Relaxed surfaces of MgCa3Ni8O16 (Pm)

Miller indices refer to the conventional cell with roughly a = 8.8 Å, b = 2.9 Å, c = 10.2 Å, beta = 90.2°. A slab's termination, or an adsorbate's site, needn't be the most stable one. Unless it was free, the lattice is the bulk crystal's, which may come from another functional.

A (10-1) slab (6 Ca, 2 Mg, 16 Ni and 32 O atoms, net moment 17.8 μB), relaxed in r2SCAN with the first 22 atoms held:
56
Lattice="2.9374 0 0 0 13.527 0 0 0 28.9496" pbc="T T F"
O 0 0.985 12.098
O 1.469 3.483 12.212
O 0 5.673 12.424
Ni 0 10.961 12.373
O 1.469 12.182 12.776
Ni 1.469 0.517 13.361
O 1.469 7.674 13.485
Mg 0 3.725 13.904
Ni 0 6.497 14.155
O 0 10.165 14.19
O 1.469 2.153 14.379
O 0 0.013 14.56
O 1.469 5.147 14.759
Ni 1.469 8.984 14.873
Ca 1.469 11.822 15.171
O 0 7.883 15.543
Ni 0 1.577 15.645
O 0 3.398 16.205
Ni 1.469 4.576 16.578
O 1.469 9.865 16.624
O 1.469 1.045 16.964
O 0 12.153 16.974
O 0 2.615 7.752
O 0 5.992 7.849
Ni 1.469 1.523 8.288
Ca 1.469 4.363 8.335
O 0 0.378 8.684
Ni 0 7.189 9.085
O 0 9.037 9.465
Ni 1.469 10.191 9.889
O 1.469 2.074 10.128
O 0 4.383 10.276
O 1.469 6.813 10.344
O 0 11.426 10.352
Ca 1.469 13.247 10.475
Ni 0 2.658 11.155
Ni 1.469 5.136 11.323
Ca 0 8.059 11.8
O 1.469 9.832 11.826
O 0 5.727 17.095
Ca 1.469 7.532 17.294
Ni 0 10.421 17.78
Ni 1.469 12.908 17.95
Ca 0 2.286 18.572
O 1.469 4.137 18.56
O 0 8.75 18.714
O 1.469 11.206 18.824
O 0 13.514 18.928
Ni 0 5.385 19.041
O 1.469 6.525 19.51
Ni 1.469 8.418 19.988
O 1.469 1.551 20.413
Ni 0 0.38 20.765
Mg 0 11.14 20.773
O 1.469 9.851 21.055
O 1.469 12.749 21.225

A (100) slab (6 Ca, 2 Mg, 16 Ni and 32 O atoms, net moment 16 μB), relaxed in r2SCAN with the first 28 atoms held:
56
Lattice="2.9374 0 0 0 10.2528 0 0 0 32.5547" pbc="T T F"
Ca 1.469 3.497 11.916
O 0 1.601 12.251
O 0 4.924 13.068
Ni 1.469 6.172 13.344
O 1.469 9.505 13.339
Ni 1.469 1.15 13.539
O 0 7.295 13.839
O 1.469 2.96 14.293
Ni 0 9.049 14.615
O 0 0.752 14.764
Ni 0 4.149 14.82
O 1.469 5.496 15.105
O 1.469 8.418 15.952
Mg 0 6.782 16.231
Ca 1.469 1.647 16.324
O 0 3.527 16.645
O 0 0.174 17.397
O 1.469 5.899 17.615
Ni 1.469 9.17 17.704
Ni 1.469 3.995 17.908
O 0 8.034 18.189
O 1.469 2.201 18.678
Ni 0 6.287 18.951
O 0 4.394 19.147
Ni 0 1.013 19.168
O 1.469 9.99 19.42
O 1.469 6.743 20.298
Ca 0 8.603 20.606
Ca 1.469 1.668 7.674
O 0 3.39 7.947
O 0 0.029 8.192
O 1.469 5.844 8.856
Ni 1.469 9.103 8.853
Ni 1.469 3.964 9.113
O 0 8.031 9.404
O 1.469 2.189 9.876
Ni 0 6.278 9.999
O 0 4.418 10.321
Ni 0 1.013 10.351
O 1.469 10.042 10.576
O 1.469 6.711 11.333
Ca 0 8.617 11.751
Ca 1.469 3.442 20.773
O 0 1.572 21.308
O 0 4.898 21.886
Ni 1.469 6.123 22.137
O 1.469 9.558 22.228
Ni 1.469 1.153 22.589
O 0 7.294 22.576
O 1.469 2.919 23.177
Ni 0 9.045 23.419
Ni 0 4.033 23.641
O 0 0.705 23.717
O 1.469 5.401 24.169
Mg 0 6.804 24.536
O 1.469 8.299 24.565

A (302) slab (15 Ca, 5 Mg, 40 Ni and 80 O atoms, net moment 44 μB), relaxed in r2SCAN with the first 43 atoms held:
140
Lattice="2.9374 0 0 0 35.4369 0 0 0 27.6252" pbc="T T F"
O 0 3.782 11.701
O 1.469 17.851 11.967
O 0 31.193 12.046
O 0 15.241 12.138
O 1.469 33.502 12.142
O 1.469 21.163 12.208
O 1.469 8.249 12.465
O 0 0.494 12.645
O 1.469 29.056 12.61
O 0 10.71 12.719
O 0 23.172 12.698
O 1.469 13.105 12.822
O 0 26.516 12.949
O 1.469 5.292 13.183
Mg 0 6.968 13.52
Ni 0 21.401 13.541
Ni 0 3.981 13.606
Ni 1.469 9.773 13.61
Ca 1.469 24.725 13.605
Ni 0 30.057 13.576
O 1.469 2.688 13.74
O 0 19.494 13.74
Ni 0 12.319 13.838
Ni 1.469 27.55 13.812
Ni 1.469 18.274 13.87
Ca 0 32.89 13.86
Ni 1.469 0.743 13.986
Ca 1.469 15.243 13.961
O 0 17.053 14.251
O 1.469 31.123 14.517
O 0 9.028 14.596
O 1.469 11.337 14.692
O 0 28.512 14.688
O 1.469 34.434 14.758
O 1.469 21.52 15.015
O 0 1.007 15.248
O 1.469 6.891 15.16
O 0 13.765 15.195
O 0 23.981 15.269
O 1.469 26.377 15.372
O 0 4.35 15.499
O 1.469 18.564 15.733
Mg 0 20.239 16.07
O 1.469 2.319 7.437
O 0 19.77 7.705
O 0 31.825 7.652
O 0 8.865 7.805
O 1.469 22.147 7.896
Ni 0 3.37 8.021
O 1.469 13.666 7.966
O 0 35.356 8.044
Ni 0 12.398 8.267
Ca 1.469 33.444 8.345
O 1.469 4.607 8.354
O 1.469 11.241 8.401
O 0 28.541 8.453
Ca 0 6.441 8.573
Ni 1.469 18.897 8.557
Ni 1.469 27.338 8.629
Ni 0 30.393 8.611
Ni 1.469 0.929 8.74
O 0 25.999 8.742
Ni 0 21.349 8.768
Ni 1.469 9.413 8.853
Mg 0 14.769 8.939
Ca 1.469 24.219 8.867
O 0 18.049 9.419
O 0 1.951 9.498
O 1.469 7.758 9.647
O 1.469 20.509 9.659
O 1.469 15.646 9.988
O 1.469 30.377 9.952
O 0 9.837 10.066
O 0 22.784 10.05
O 0 32.893 10.142
O 0 13.173 10.347
O 1.469 35.275 10.308
O 1.469 27.45 10.596
O 0 6.077 10.934
Ni 0 8.053 11.005
Ca 1.469 11.412 10.984
Ni 0 16.811 10.969
Ni 0 26.152 10.963
O 1.469 24.86 11.116
Mg 0 29.002 11.067
Ni 1.469 31.947 11.065
Ni 1.469 4.964 11.292
Ni 1.469 14.244 11.31
Ca 0 19.618 11.308
Ni 0 34.485 11.28
Ca 1.469 1.951 11.422
Ni 1.469 22.929 11.424
Ni 0 34.67 16.042
Ni 0 7.86 16.099
Ca 1.469 2.541 16.19
Ni 0 17.271 16.184
Ni 1.469 23.024 16.171
O 0 32.776 16.325
Ni 1.469 5.345 16.385
Ca 0 10.683 16.437
Ni 0 25.571 16.383
Ni 1.469 14.041 16.535
O 1.469 16.065 16.476
Ca 1.469 28.582 16.483
Ni 1.469 31.555 16.498
O 0 30.349 16.842
O 1.469 8.876 17.031
O 0 22.231 17.098
O 0 6.35 17.271
O 1.469 24.589 17.279
O 1.469 12.248 17.37
O 1.469 34.728 17.43
O 0 27.073 17.637
O 0 1.609 17.834
O 1.469 20.161 17.832
O 0 14.314 17.876
O 1.469 4.174 18.322
Mg 0 33.389 18.38
Ni 0 12.592 18.605
Ni 0 21.179 18.647
O 1.469 31.916 18.552
Ni 1.469 0.671 18.687
Ca 1.469 15.72 18.82
Ni 0 30.367 18.805
Ca 1.469 6.718 18.903
O 0 10.698 18.892
Ni 0 3.157 19.046
O 0 17.527 18.96
Ni 1.469 27.187 18.959
O 1.469 29.084 18.968
Ni 1.469 9.507 19.066
Ca 0 24.114 19.117
Ni 1.469 18.759 19.317
O 1.469 22.179 19.359
O 0 8.307 19.514
O 0 35.216 19.472
O 1.469 13.068 19.673
O 1.469 2.223 19.821
O 1.469 25.691 19.836
O 0 19.793 19.926

A (30-2) slab (15 Ca, 5 Mg, 40 Ni and 80 O atoms, net moment 42 μB), relaxed in r2SCAN with the first 49 atoms held:
140
Lattice="2.9374 0 0 0 35.4665 0 0 0 27.7063" pbc="T T F"
O 0 7.385 11.538
O 1.469 28.541 11.834
O 0 15.333 11.99
O 1.469 25.529 12.025
O 0 31.376 12.088
O 1.469 2.747 12.224
O 1.469 13.142 12.195
O 0 10.668 12.552
O 0 23.462 12.606
O 0 0.373 12.69
O 1.469 17.498 12.655
O 1.469 33.527 12.777
O 0 20.078 12.879
O 1.469 6 13.076
Ca 0 4.207 13.417
Ni 0 25.202 13.377
Ni 0 7.233 13.492
Ni 0 16.468 13.535
Ca 1.469 21.889 13.529
Ni 1.469 1.319 13.55
O 0 27.096 13.584
O 1.469 8.507 13.657
Ni 1.469 28.323 13.728
Mg 0 13.699 13.811
Ni 1.469 19.046 13.771
Ni 0 34.296 13.825
Ni 1.469 10.446 13.881
Ca 1.469 31.378 13.887
O 0 29.567 14.086
O 1.469 15.256 14.382
O 0 2.048 14.538
O 1.469 12.245 14.573
O 0 18.091 14.636
O 1.469 35.324 14.743
O 1.469 24.928 14.772
O 0 32.85 15.1
O 1.469 4.213 15.203
O 0 10.177 15.154
O 0 22.555 15.238
O 1.469 20.242 15.325
O 0 6.793 15.426
O 1.469 28.181 15.624
Ni 0 11.917 15.925
Ca 0 26.389 15.965
Ni 0 29.414 16.04
Ni 0 3.183 16.083
Ca 1.469 8.605 16.077
O 0 13.812 16.132
Ni 1.469 23.5 16.098
O 1.469 8.667 7.534
O 0 14.663 7.541
O 0 26.88 7.616
O 1.469 32.798 7.824
O 1.469 24.606 7.916
O 0 11.178 7.977
Ni 0 7.69 8.254
Ca 1.469 13.099 8.291
Ni 0 33.963 8.283
Ni 0 16.142 8.439
O 0 18.035 8.4
Ni 1.469 27.821 8.355
O 1.469 35.158 8.412
Ni 1.469 19.305 8.518
Ca 0 31.195 8.463
O 0 20.698 8.582
Ni 1.469 10.2 8.706
Ni 1.469 1.551 8.805
Ca 1.469 22.455 8.763
Ni 0 25.404 8.78
O 1.469 6.401 8.852
Mg 0 4.867 8.972
O 0 28.849 8.993
O 1.469 3.459 9.1
O 0 9.253 9.511
O 1.469 26.36 9.665
O 1.469 16.06 9.758
O 0 1.253 10.027
O 0 23.928 9.987
O 0 13.651 10.125
O 1.469 30.856 10.077
O 1.469 11.355 10.269
O 0 33.364 10.319
O 1.469 19.356 10.495
Ni 0 2.985 10.827
Ca 0 17.604 10.904
Ni 0 20.559 10.852
Ni 0 29.731 10.921
O 0 4.947 10.977
Ni 1.469 14.592 11.017
O 1.469 21.816 11.02
Ca 1.469 35.159 10.956
Ni 1.469 6.172 11.151
Ni 1.469 32.335 11.241
Ni 0 12.116 11.272
Ni 1.469 23.733 11.318
Ca 1.469 9.202 11.359
Mg 0 26.955 11.399
Mg 0 0.473 16.296
Ni 1.469 15.035 16.335
Ni 0 21.019 16.346
Ni 1.469 5.756 16.353
O 1.469 30.63 16.356
Ca 1.469 18.059 16.452
Ni 1.469 32.611 16.468
O 0 16.249 16.686
O 1.469 2.072 16.84
O 0 24.264 17.044
O 1.469 34.421 17.139
O 0 4.756 17.233
O 1.469 11.709 17.337
O 1.469 22.004 17.252
O 0 19.566 17.582
O 1.469 7.036 17.845
O 0 9.333 17.786
O 1.469 26.325 17.875
O 0 32.358 17.87
Ni 0 34.159 18.425
O 0 0.573 18.479
Ca 0 13.152 18.473
Ni 1.469 10.253 18.627
O 1.469 14.949 18.563
Ni 0 25.293 18.627
Ni 0 16.31 18.662
Ca 1.469 30.803 18.663
Ni 1.469 1.721 18.825
O 1.469 17.555 18.845
Ni 0 7.756 18.867
Ni 1.469 19.54 18.894
O 0 29.012 18.901
Mg 0 22.427 19
Ca 1.469 4.744 19.128
O 0 2.83 19.345
O 1.469 24.242 19.286
Ni 1.469 27.759 19.298
O 0 11.065 19.477
O 1.469 33.859 19.526
O 1.469 21.206 19.601
O 1.469 8.661 19.695
O 0 6.314 19.915
O 0 26.719 19.915
